Relaxed structures: R-3m Ti5Al2C3(0001) on Pm-3m ErMg(110)

10 cells of Ti5Al2C3(0001) on 4 of ErMg(110), with [10-10] along [1-10]; the film is strained by +0.0% and −2.0% in the plane and +0.7% along its normal. The learned potential PET-MAD placed the film on the substrate, for up to three pairs of terminations. DFT then relaxed up to 6 Å on each side of the interface, with the rest of the substrate held and the rest of the film rigid, and the same atoms of each slab alone.

The interface (20 Al, 30 C, 20 Er, 20 Mg and 50 Ti atoms), relaxed in r2SCAN+rVV10:
140
Lattice="0 5.3012 0 -14.9941 0 0 0 0 40.96" pbc="T T F"
Mg -13.121 2.641 6.768
Mg -9.373 2.641 6.768
Mg -5.624 2.641 6.768
Mg -1.876 2.641 6.768
Er -11.246 5.29 6.922
Er -7.498 5.29 6.922
Er -3.749 5.29 6.922
Er -0.001 5.29 6.922
Mg -13.12 0 9.541
Mg -9.371 0 9.541
Mg -5.622 0 9.541
Mg -1.874 0 9.541
Er -11.251 2.649 9.457
Er -7.502 2.649 9.457
Er -3.754 2.649 9.457
Er -0.005 2.649 9.457
Er -11.246 0 12.191
Er -7.497 0 12.191
Er -3.749 0 12.191
Er 0 0 12.191
Mg -13.12 2.651 12.191
Mg -9.371 2.651 12.191
Mg -5.623 2.651 12.191
Mg -1.874 2.651 12.191
Mg -13.119 0.01 14.819
Mg -9.371 0.011 14.823
Mg -5.623 0.01 14.819
Mg -1.874 0.009 14.823
Er -11.248 2.656 14.863
Er -7.495 2.656 14.863
Er -3.749 2.66 14.859
Er 0 2.66 14.86
Er -11.246 0.025 17.449
Er -7.495 0.025 17.45
Er -14.988 5.297 17.447
Er -3.753 5.296 17.446
Mg -13.133 2.648 17.621
Mg -5.608 2.647 17.621
Mg -1.874 2.609 17.614
Mg -9.371 2.689 17.624
Ti -9.381 1.242 20.288
Ti -12.379 1.281 20.289
Ti -6.382 1.283 20.289
Ti -3.381 1.341 20.282
Ti -0.387 1.34 20.282
Ti -10.882 3.942 20.286
Ti -7.879 3.943 20.286
Ti -13.88 4 20.282
Ti -4.881 4.002 20.281
Ti -1.884 4.042 20.27
C -9.381 3.044 21.335
C -12.385 3.066 21.339
C -6.377 3.067 21.339
C -3.38 3.102 21.338
C -0.388 3.102 21.338
C -13.882 0.438 21.367
C -10.881 0.401 21.37
C -7.881 0.402 21.37
C -4.88 0.439 21.367
C -1.884 0.461 21.367
Ti -13.879 2.198 22.655
Ti -10.88 2.178 22.659
Ti -7.882 2.178 22.659
Ti -4.882 2.199 22.655
Ti -1.884 2.212 22.653
Ti -12.379 4.84 22.666
Ti -9.381 4.828 22.665
Ti -6.382 4.84 22.666
Ti -3.383 4.859 22.666
Ti -0.384 4.859 22.666
C -12.381 1.309 23.951
C -9.381 1.305 23.951
C -6.381 1.31 23.951
C -3.382 1.316 23.952
C -0.385 1.316 23.952
C -13.881 3.962 23.951
C -10.881 3.953 23.951
C -7.881 3.953 23.951
C -4.88 3.962 23.95
C -1.884 3.967 23.95
Ti -13.879 0.419 25.037
Ti -10.88 0.419 25.037
Ti -7.881 0.419 25.037
Ti -4.883 0.419 25.037
Ti -1.884 0.419 25.037
Ti -12.38 3.07 25.037
Ti -9.381 3.07 25.037
Ti -6.382 3.07 25.037
Ti -3.383 3.07 25.037
Ti -0.384 3.07 25.037
Al -13.879 2.183 27.329
Al -10.88 2.183 27.329
Al -7.881 2.183 27.329
Al -4.883 2.183 27.329
Al -1.884 2.183 27.329
Al -12.38 4.834 27.329
Al -9.381 4.834 27.329
Al -6.382 4.834 27.329
Al -3.383 4.834 27.329
Al -0.384 4.834 27.329
Ti -13.878 0.42 29.586
Ti -10.879 0.42 29.586
Ti -7.88 0.42 29.586
Ti -4.881 0.42 29.586
Ti -1.883 0.42 29.586
Ti -12.379 3.07 29.586
Ti -9.38 3.07 29.586
Ti -6.381 3.07 29.586
Ti -3.382 3.07 29.586
Ti -0.383 3.07 29.586
C -12.378 1.306 30.737
C -9.38 1.306 30.737
C -6.381 1.306 30.737
C -3.382 1.306 30.737
C -0.383 1.306 30.737
C -13.878 3.956 30.737
C -10.879 3.956 30.737
C -7.88 3.956 30.737
C -4.881 3.956 30.737
C -1.883 3.956 30.737
Ti -13.878 2.192 31.906
Ti -10.879 2.192 31.906
Ti -7.88 2.192 31.906
Ti -4.881 2.192 31.906
Ti -1.882 2.192 31.906
Ti -12.378 4.842 31.906
Ti -9.379 4.842 31.906
Ti -6.381 4.842 31.906
Ti -3.382 4.842 31.906
Ti -0.383 4.842 31.906
Al -13.874 0.435 34.147
Al -10.875 0.435 34.147
Al -7.876 0.435 34.147
Al -4.877 0.435 34.147
Al -1.879 0.435 34.147
Al -12.374 3.086 34.147
Al -9.376 3.086 34.147
Al -6.377 3.086 34.147
Al -3.378 3.086 34.147
Al -0.379 3.086 34.147

The strained slab of R-3m Ti5Al2C3(0001) alone (20 Al, 30 C and 50 Ti atoms), relaxed in r2SCAN+rVV10:
100
Lattice="0 5.3012 0 -14.9941 0 0 0 0 28" pbc="T T F"
Ti -12.381 1.314 7.089
Ti -9.382 1.314 7.089
Ti -6.383 1.314 7.089
Ti -3.384 1.314 7.089
Ti -0.386 1.314 7.089
Ti -13.88 3.964 7.089
Ti -10.881 3.964 7.089
Ti -7.883 3.964 7.089
Ti -4.884 3.964 7.089
Ti -1.885 3.964 7.089
C -13.88 0.423 8.133
C -10.881 0.423 8.133
C -7.883 0.423 8.133
C -4.884 0.423 8.133
C -1.885 0.423 8.133
C -12.381 3.074 8.133
C -9.382 3.074 8.133
C -6.383 3.074 8.133
C -3.384 3.074 8.133
C -0.386 3.074 8.133
Ti -13.88 2.191 9.46
Ti -10.881 2.191 9.46
Ti -7.883 2.191 9.46
Ti -4.884 2.191 9.46
Ti -1.885 2.191 9.46
Ti -12.381 4.841 9.46
Ti -9.382 4.841 9.46
Ti -6.383 4.841 9.46
Ti -3.384 4.841 9.46
Ti -0.386 4.841 9.46
C -12.381 1.307 10.746
C -9.382 1.307 10.746
C -6.383 1.307 10.746
C -3.384 1.307 10.746
C -0.386 1.307 10.746
C -13.88 3.958 10.746
C -10.881 3.958 10.746
C -7.883 3.958 10.746
C -4.884 3.958 10.746
C -1.885 3.958 10.746
Ti -13.88 0.417 11.831
Ti -10.881 0.417 11.831
Ti -7.883 0.417 11.831
Ti -4.884 0.417 11.831
Ti -1.885 0.417 11.831
Ti -12.381 3.067 11.831
Ti -9.382 3.067 11.831
Ti -6.383 3.067 11.831
Ti -3.384 3.067 11.831
Ti -0.386 3.067 11.831
Al -13.88 2.18 14.123
Al -10.881 2.18 14.123
Al -7.883 2.18 14.123
Al -4.884 2.18 14.123
Al -1.885 2.18 14.123
Al -12.381 4.831 14.123
Al -9.382 4.831 14.123
Al -6.383 4.831 14.123
Al -3.384 4.831 14.123
Al -0.386 4.831 14.123
Ti -13.879 0.417 16.38
Ti -10.88 0.417 16.38
Ti -7.882 0.417 16.38
Ti -4.883 0.417 16.38
Ti -1.884 0.417 16.38
Ti -12.38 3.068 16.38
Ti -9.381 3.068 16.38
Ti -6.382 3.068 16.38
Ti -3.383 3.068 16.38
Ti -0.385 3.068 16.38
C -12.38 1.303 17.531
C -9.381 1.303 17.531
C -6.382 1.303 17.531
C -3.383 1.303 17.531
C -0.384 1.303 17.531
C -13.879 3.954 17.531
C -10.88 3.954 17.531
C -7.881 3.954 17.531
C -4.883 3.954 17.531
C -1.884 3.954 17.531
Ti -13.879 2.189 18.7
Ti -10.88 2.189 18.7
Ti -7.881 2.189 18.7
Ti -4.882 2.189 18.7
Ti -1.884 2.189 18.7
Ti -12.379 4.84 18.7
Ti -9.381 4.84 18.7
Ti -6.382 4.84 18.7
Ti -3.383 4.84 18.7
Ti -0.384 4.84 18.7
Al -13.875 0.432 20.941
Al -10.876 0.432 20.941
Al -7.877 0.432 20.941
Al -4.879 0.432 20.941
Al -1.88 0.432 20.941
Al -12.376 3.083 20.941
Al -9.377 3.083 20.941
Al -6.378 3.083 20.941
Al -3.379 3.083 20.941
Al -0.38 3.083 20.941

The interface (20 Al, 30 C, 20 Er, 20 Mg and 50 Ti atoms), relaxed in r2SCAN+rVV10:
140
Lattice="0 5.3012 0 -14.9941 0 0 0 0 40.32" pbc="T T F"
Mg -13.121 2.641 6.567
Mg -9.373 2.641 6.567
Mg -5.624 2.641 6.567
Mg -1.876 2.641 6.567
Er -11.246 5.29 6.721
Er -7.498 5.29 6.721
Er -3.749 5.29 6.721
Er -0.001 5.29 6.721
Mg -13.12 0 9.34
Mg -9.371 0 9.34
Mg -5.622 0 9.34
Mg -1.874 0 9.34
Er -11.251 2.649 9.256
Er -7.502 2.649 9.256
Er -3.754 2.649 9.256
Er -0.005 2.649 9.256
Er -11.246 0 11.99
Er -7.497 0 11.99
Er -3.749 0 11.99
Er 0 0 11.99
Mg -13.12 2.651 11.99
Mg -9.371 2.651 11.99
Mg -5.623 2.651 11.99
Mg -1.874 2.651 11.99
Mg -13.106 0.012 14.626
Mg -9.373 0.015 14.635
Mg -5.622 0.008 14.599
Mg -1.868 0.006 14.586
Er -3.744 2.649 14.624
Er -0.003 2.657 14.646
Er -11.246 2.67 14.669
Er -7.482 2.664 14.66
Er -3.731 5.209 17.197
Er -0.008 5.273 17.234
Er -7.474 0.026 17.273
Er -11.237 0.097 17.332
Mg -5.548 2.603 17.409
Mg -1.903 2.578 17.396
Mg -13.136 2.682 17.409
Mg -9.361 2.712 17.407
Al -3.592 1.61 19.739
Al -5.181 4.168 19.745
Al -2.035 4.246 19.703
Al -9.485 1.138 19.809
Al -12.734 1.2 19.83
Al -6.519 1.367 19.84
Al -0.633 1.488 19.802
Al -11.095 3.682 19.791
Al -8.105 3.848 19.831
Al -14.041 3.971 19.821
Ti -3.597 4.943 22.013
Ti -0.57 4.925 22.044
Ti -14.071 2.249 22.089
Ti -11.083 2.189 22.098
Ti -8.104 2.22 22.1
Ti -5.104 2.286 22.066
Ti -2.086 2.298 22.055
Ti -9.598 4.849 22.117
Ti -12.568 4.863 22.103
Ti -6.618 4.901 22.072
C -14.079 0.477 23.237
C -5.094 0.501 23.209
C -2.091 0.51 23.197
C -6.595 3.137 23.236
C -3.592 3.172 23.199
C -0.59 3.155 23.219
C -11.085 0.446 23.26
C -8.099 0.461 23.253
C -12.58 3.108 23.253
C -9.594 3.096 23.261
Ti -9.589 1.344 24.407
Ti -12.589 1.351 24.4
Ti -6.585 1.368 24.384
Ti -3.59 1.391 24.355
Ti -0.597 1.379 24.369
Ti -14.091 4.017 24.387
Ti -11.09 3.989 24.409
Ti -8.086 4.003 24.4
Ti -5.085 4.04 24.366
Ti -2.095 4.049 24.357
Al -14.087 2.269 26.663
Al -11.088 2.269 26.663
Al -8.089 2.269 26.663
Al -5.09 2.269 26.663
Al -2.091 2.269 26.663
Al -12.587 4.919 26.663
Al -9.588 4.919 26.663
Al -6.59 4.919 26.663
Al -3.591 4.919 26.663
Al -0.592 4.919 26.663
Ti -12.587 1.382 28.956
Ti -9.588 1.382 28.956
Ti -6.59 1.382 28.956
Ti -3.591 1.382 28.956
Ti -0.592 1.382 28.956
Ti -14.087 4.032 28.956
Ti -11.088 4.032 28.956
Ti -8.089 4.032 28.956
Ti -5.09 4.032 28.956
Ti -2.091 4.032 28.956
C -14.086 0.494 30.043
C -11.087 0.494 30.043
C -8.088 0.494 30.043
C -5.089 0.494 30.043
C -2.091 0.494 30.043
C -12.586 3.145 30.043
C -9.588 3.145 30.043
C -6.589 3.145 30.043
C -3.59 3.145 30.043
C -0.591 3.145 30.043
Ti -14.088 2.261 31.332
Ti -11.09 2.261 31.332
Ti -8.091 2.261 31.332
Ti -5.092 2.261 31.332
Ti -2.093 2.261 31.332
Ti -12.589 4.912 31.332
Ti -9.59 4.912 31.332
Ti -6.591 4.912 31.332
Ti -3.593 4.912 31.332
Ti -0.594 4.912 31.332
C -12.588 1.374 32.653
C -9.589 1.374 32.653
C -6.59 1.374 32.653
C -3.591 1.374 32.653
C -0.592 1.374 32.653
C -14.087 4.024 32.653
C -11.088 4.024 32.653
C -8.089 4.024 32.653
C -5.091 4.024 32.653
C -2.092 4.024 32.653
Ti -14.088 0.486 33.725
Ti -11.089 0.486 33.725
Ti -8.091 0.486 33.725
Ti -5.092 0.486 33.725
Ti -2.093 0.486 33.725
Ti -12.589 3.136 33.725
Ti -9.59 3.136 33.725
Ti -6.591 3.136 33.725
Ti -3.592 3.136 33.725
Ti -0.594 3.136 33.725

The strained slab of R-3m Ti5Al2C3(0001) alone (20 Al, 30 C and 50 Ti atoms), relaxed in r2SCAN+rVV10:
100
Lattice="0 5.3012 0 -14.9941 0 0 0 0 26.88" pbc="T T F"
Al -12.581 1.34 6.496
Al -9.582 1.34 6.496
Al -6.583 1.34 6.496
Al -3.584 1.34 6.496
Al -0.585 1.34 6.496
Al -14.08 3.991 6.497
Al -11.081 3.991 6.496
Al -8.082 3.991 6.496
Al -5.084 3.991 6.497
Al -2.085 3.991 6.496
Ti -14.081 2.23 8.729
Ti -11.082 2.23 8.729
Ti -8.084 2.23 8.729
Ti -5.085 2.23 8.729
Ti -2.086 2.23 8.729
Ti -12.582 4.881 8.729
Ti -9.583 4.881 8.729
Ti -6.584 4.881 8.729
Ti -3.585 4.881 8.729
Ti -0.587 4.881 8.729
C -14.081 0.464 9.896
C -11.082 0.464 9.896
C -8.084 0.464 9.896
C -5.085 0.464 9.896
C -2.086 0.464 9.896
C -12.582 3.114 9.896
C -9.583 3.114 9.896
C -6.584 3.114 9.896
C -3.586 3.114 9.896
C -0.587 3.114 9.896
Ti -12.582 1.351 11.039
Ti -9.583 1.351 11.039
Ti -6.585 1.351 11.039
Ti -3.586 1.351 11.039
Ti -0.587 1.351 11.039
Ti -14.082 4.001 11.039
Ti -11.083 4.001 11.039
Ti -8.084 4.001 11.039
Ti -5.085 4.001 11.039
Ti -2.086 4.001 11.039
Al -14.084 2.248 13.319
Al -11.085 2.248 13.319
Al -8.086 2.248 13.319
Al -5.088 2.248 13.319
Al -2.089 2.248 13.319
Al -12.585 4.899 13.319
Al -9.586 4.899 13.319
Al -6.587 4.899 13.319
Al -3.588 4.899 13.319
Al -0.589 4.899 13.319
Ti -12.584 1.361 15.611
Ti -9.586 1.361 15.611
Ti -6.587 1.361 15.611
Ti -3.588 1.361 15.611
Ti -0.589 1.361 15.611
Ti -14.084 4.012 15.611
Ti -11.085 4.012 15.611
Ti -8.086 4.012 15.611
Ti -5.087 4.012 15.611
Ti -2.089 4.012 15.611
C -14.083 0.474 16.698
C -11.084 0.474 16.698
C -8.085 0.474 16.698
C -5.087 0.474 16.698
C -2.088 0.474 16.698
C -12.584 3.124 16.698
C -9.585 3.124 16.698
C -6.586 3.124 16.698
C -3.587 3.124 16.698
C -0.589 3.124 16.698
Ti -14.086 2.241 17.987
Ti -11.087 2.241 17.987
Ti -8.088 2.241 17.987
Ti -5.089 2.241 17.987
Ti -2.091 2.241 17.987
Ti -12.586 4.891 17.987
Ti -9.588 4.891 17.987
Ti -6.589 4.891 17.987
Ti -3.59 4.891 17.987
Ti -0.591 4.891 17.987
C -12.585 1.353 19.308
C -9.586 1.353 19.308
C -6.587 1.353 19.308
C -3.588 1.353 19.308
C -0.59 1.353 19.308
C -14.084 4.004 19.308
C -11.085 4.004 19.308
C -8.087 4.004 19.308
C -5.088 4.004 19.308
C -2.089 4.004 19.308
Ti -14.086 0.465 20.38
Ti -11.087 0.465 20.38
Ti -8.088 0.465 20.38
Ti -5.089 0.465 20.38
Ti -2.09 0.465 20.38
Ti -12.586 3.116 20.38
Ti -9.587 3.116 20.38
Ti -6.588 3.116 20.38
Ti -3.59 3.116 20.38
Ti -0.591 3.116 20.38

The interface (20 Al, 30 C, 20 Er, 20 Mg and 50 Ti atoms), relaxed in r2SCAN+rVV10:
140
Lattice="0 5.3012 0 -14.9941 0 0 0 0 40.32" pbc="T T F"
Mg -13.121 2.641 6.549
Mg -9.373 2.641 6.549
Mg -5.624 2.641 6.549
Mg -1.876 2.641 6.549
Er -11.246 5.29 6.703
Er -7.498 5.29 6.703
Er -3.749 5.29 6.703
Er -0.001 5.29 6.703
Er -11.251 2.649 9.238
Er -7.502 2.649 9.238
Er -3.754 2.649 9.238
Er -0.005 2.649 9.238
Mg -13.12 0 9.322
Mg -9.371 0 9.322
Mg -5.622 0 9.322
Mg -1.874 0 9.322
Er -11.246 0 11.972
Er -7.497 0 11.972
Er -3.749 0 11.972
Er 0 0 11.972
Mg -13.12 2.651 11.972
Mg -9.371 2.651 11.972
Mg -5.623 2.651 11.972
Mg -1.874 2.651 11.972
Mg -13.127 0.009 14.577
Mg -9.372 0.007 14.584
Mg -1.893 0.001 14.623
Er -3.75 2.644 14.643
Er -14.99 2.656 14.628
Er -11.249 2.666 14.607
Er -7.513 2.652 14.633
Mg -5.615 5.3 14.627
Er -14.99 0.034 17.237
Er -11.258 0.115 17.189
Er -7.519 0.003 17.256
Er -3.76 5.208 17.346
Mg -5.634 2.61 17.374
Mg -1.872 2.627 17.38
Mg -13.08 2.74 17.386
Mg -9.443 2.726 17.392
Al -12.898 1.113 19.707
Al -9.764 1.16 19.731
Al -3.832 1.721 19.738
Al -11.341 3.728 19.74
Al -0.866 1.414 19.811
Al -6.832 1.485 19.808
Al -14.264 3.879 19.811
Al -8.431 3.948 19.827
Al -5.506 4.183 19.785
Al -2.149 4.151 19.8
Ti -11.338 0.41 22.034
Ti -14.355 0.43 22.06
Ti -8.322 0.442 22.07
Ti -5.334 0.489 22.094
Ti -2.355 0.483 22.091
Ti -12.843 3.061 22.074
Ti -9.833 3.066 22.077
Ti -6.834 3.116 22.091
Ti -0.851 3.103 22.09
Ti -3.845 3.151 22.079
C -11.339 2.177 23.15
C -12.84 4.841 23.15
C -14.341 2.194 23.164
C -8.337 2.203 23.168
C -5.336 2.239 23.175
C -2.351 2.234 23.173
C -9.838 4.846 23.153
C -6.83 4.877 23.174
C -3.845 4.893 23.172
C -0.854 4.87 23.17
Ti -12.838 1.313 24.449
Ti -9.842 1.315 24.452
Ti -6.841 1.334 24.465
Ti -3.843 1.344 24.467
Ti -0.844 1.33 24.462
Ti -14.337 3.975 24.457
Ti -11.34 3.967 24.451
Ti -8.342 3.978 24.46
Ti -5.342 3.99 24.464
Ti -2.343 3.989 24.463
C -14.339 0.445 25.752
C -11.34 0.445 25.752
C -8.341 0.445 25.752
C -5.342 0.445 25.752
C -2.343 0.445 25.752
C -12.839 3.095 25.752
C -9.84 3.095 25.752
C -6.842 3.095 25.752
C -3.843 3.095 25.752
C -0.844 3.095 25.752
Ti -14.339 2.208 26.844
Ti -11.34 2.208 26.844
Ti -8.341 2.208 26.844
Ti -5.342 2.208 26.844
Ti -2.343 2.208 26.844
Ti -12.839 4.859 26.844
Ti -9.84 4.859 26.844
Ti -6.842 4.859 26.844
Ti -3.843 4.859 26.844
Ti -0.844 4.859 26.844
Al -12.839 1.321 29.137
Al -9.84 1.321 29.137
Al -6.842 1.321 29.137
Al -3.843 1.321 29.137
Al -0.844 1.321 29.137
Al -14.338 3.972 29.137
Al -11.34 3.972 29.137
Al -8.341 3.972 29.137
Al -5.342 3.972 29.137
Al -2.343 3.972 29.137
Ti -14.339 2.209 31.402
Ti -11.34 2.209 31.402
Ti -8.341 2.209 31.402
Ti -5.342 2.209 31.402
Ti -2.344 2.209 31.402
Ti -12.839 4.859 31.402
Ti -9.841 4.859 31.402
Ti -6.842 4.859 31.402
Ti -3.843 4.859 31.402
Ti -0.844 4.859 31.402
C -14.339 0.444 32.554
C -11.34 0.444 32.554
C -8.342 0.444 32.554
C -5.343 0.444 32.554
C -2.344 0.444 32.554
C -12.84 3.095 32.554
C -9.841 3.095 32.554
C -6.842 3.095 32.554
C -3.843 3.095 32.554
C -0.845 3.095 32.554
Ti -12.841 1.328 33.719
Ti -9.842 1.328 33.719
Ti -6.843 1.328 33.719
Ti -3.844 1.328 33.719
Ti -0.845 1.328 33.719
Ti -14.34 3.978 33.719
Ti -11.341 3.978 33.719
Ti -8.342 3.978 33.719
Ti -5.344 3.978 33.719
Ti -2.345 3.978 33.719

The strained slab of R-3m Ti5Al2C3(0001) alone (20 Al, 30 C and 50 Ti atoms), relaxed in r2SCAN+rVV10:
100
Lattice="0 5.3012 0 -14.9941 0 0 0 0 28" pbc="T T F"
Al -12.847 1.34 7.054
Al -9.848 1.34 7.053
Al -6.849 1.34 7.054
Al -3.85 1.34 7.054
Al -0.851 1.34 7.054
Al -14.346 3.99 7.054
Al -11.347 3.99 7.054
Al -8.348 3.991 7.054
Al -5.35 3.99 7.054
Al -2.351 3.99 7.054
Ti -14.346 0.448 9.307
Ti -11.347 0.448 9.307
Ti -8.349 0.449 9.307
Ti -5.35 0.449 9.307
Ti -2.351 0.449 9.307
Ti -12.847 3.099 9.307
Ti -9.848 3.099 9.307
Ti -6.849 3.099 9.307
Ti -3.85 3.099 9.307
Ti -0.852 3.099 9.307
C -14.346 2.211 10.403
C -11.347 2.211 10.403
C -8.349 2.211 10.403
C -5.35 2.211 10.403
C -2.351 2.211 10.403
C -12.847 4.862 10.403
C -9.848 4.862 10.403
C -6.849 4.862 10.403
C -3.85 4.862 10.403
C -0.852 4.862 10.403
Ti -12.847 1.326 11.69
Ti -9.848 1.327 11.69
Ti -6.849 1.327 11.69
Ti -3.85 1.326 11.69
Ti -0.852 1.326 11.69
Ti -14.346 3.977 11.69
Ti -11.347 3.977 11.69
Ti -8.349 3.977 11.69
Ti -5.35 3.977 11.69
Ti -2.351 3.977 11.69
C -14.346 0.443 12.986
C -11.347 0.443 12.986
C -8.349 0.443 12.986
C -5.35 0.443 12.986
C -2.351 0.443 12.986
C -12.847 3.093 12.986
C -9.848 3.093 12.986
C -6.849 3.093 12.986
C -3.85 3.093 12.986
C -0.852 3.093 12.986
Ti -14.346 2.206 14.078
Ti -11.348 2.206 14.078
Ti -8.349 2.206 14.078
Ti -5.35 2.206 14.078
Ti -2.351 2.206 14.078
Ti -12.847 4.857 14.078
Ti -9.848 4.857 14.078
Ti -6.849 4.857 14.078
Ti -3.85 4.857 14.078
Ti -0.852 4.857 14.078
Al -12.847 1.32 16.37
Al -9.848 1.32 16.37
Al -6.849 1.32 16.37
Al -3.85 1.32 16.37
Al -0.852 1.32 16.37
Al -14.346 3.97 16.37
Al -11.347 3.97 16.37
Al -8.349 3.97 16.37
Al -5.35 3.97 16.37
Al -2.351 3.97 16.37
Ti -14.347 2.207 18.636
Ti -11.348 2.207 18.636
Ti -8.349 2.207 18.636
Ti -5.35 2.207 18.636
Ti -2.351 2.207 18.636
Ti -12.847 4.858 18.636
Ti -9.848 4.858 18.636
Ti -6.849 4.858 18.636
Ti -3.851 4.858 18.636
Ti -0.852 4.858 18.636
C -14.347 0.443 19.788
C -11.348 0.443 19.788
C -8.349 0.443 19.788
C -5.351 0.443 19.788
C -2.352 0.443 19.788
C -12.848 3.093 19.788
C -9.849 3.093 19.788
C -6.85 3.093 19.788
C -3.851 3.093 19.788
C -0.852 3.093 19.788
Ti -12.848 1.326 20.953
Ti -9.85 1.326 20.953
Ti -6.851 1.326 20.953
Ti -3.852 1.326 20.953
Ti -0.853 1.326 20.953
Ti -14.348 3.977 20.953
Ti -11.349 3.977 20.953
Ti -8.35 3.977 20.953
Ti -5.351 3.977 20.953
Ti -2.353 3.977 20.953
